Relaxed surfaces of Dy2Co2Sn (Immm)

Miller indices refer to the conventional cell with roughly a = 4.3 Å, b = 5.6 Å, c = 8.2 Å. A slab's termination, or an adsorbate's site, needn't be the most stable one. Unless it was free, the lattice is the bulk crystal's, which may come from another functional.

A (001) slab (4 Co, 4 Dy and 2 Sn atoms, net moment 4 μB), relaxed in RPBE:
10
Lattice="4.2746 0 0 0 5.6305 0 0 0 23.0907" pbc="T T F"
Dy 2.137 0 7.846
Sn 2.137 2.815 9.336
Co 0 1.134 9.365
Co 0 4.497 9.365
Dy 2.137 0 11.182
Dy 0 2.815 11.909
Co 2.137 1.682 13.726
Co 2.137 3.949 13.726
Sn 0 0 13.754
Dy 0 2.815 15.244

A (001) slab with N added as an adsorbate (8 Co, 8 Dy, 1 N and 4 Sn atoms, net moment 5.8 μB), relaxed in RPBE with the first 12 atoms held:
21
Lattice="4.2746 5.6305 0 -4.2746 5.6305 0 0 0 23.0907" pbc="T T F"
Dy -2.137 5.63 6.596
Dy 2.137 5.63 6.596
Co 0 1.134 8.115
Sn -2.137 2.815 8.086
Sn 2.137 2.815 8.086
Co 0 4.497 8.115
Co 0 6.764 8.115
Co 0 10.127 8.115
Dy -2.137 5.63 9.932
Dy 2.137 5.63 9.932
Dy 0 2.815 10.659
Dy 0 8.446 10.659
Co -2.137 3.973 12.399
Co 2.137 7.289 12.399
Sn 0 0 12.518
Sn 0 5.631 12.518
Co 2.137 4.169 12.584
Co -2.138 7.092 12.584
N 2.137 2.815 13.819
Dy -0.075 2.815 14.089
Dy 0.074 8.446 14.089
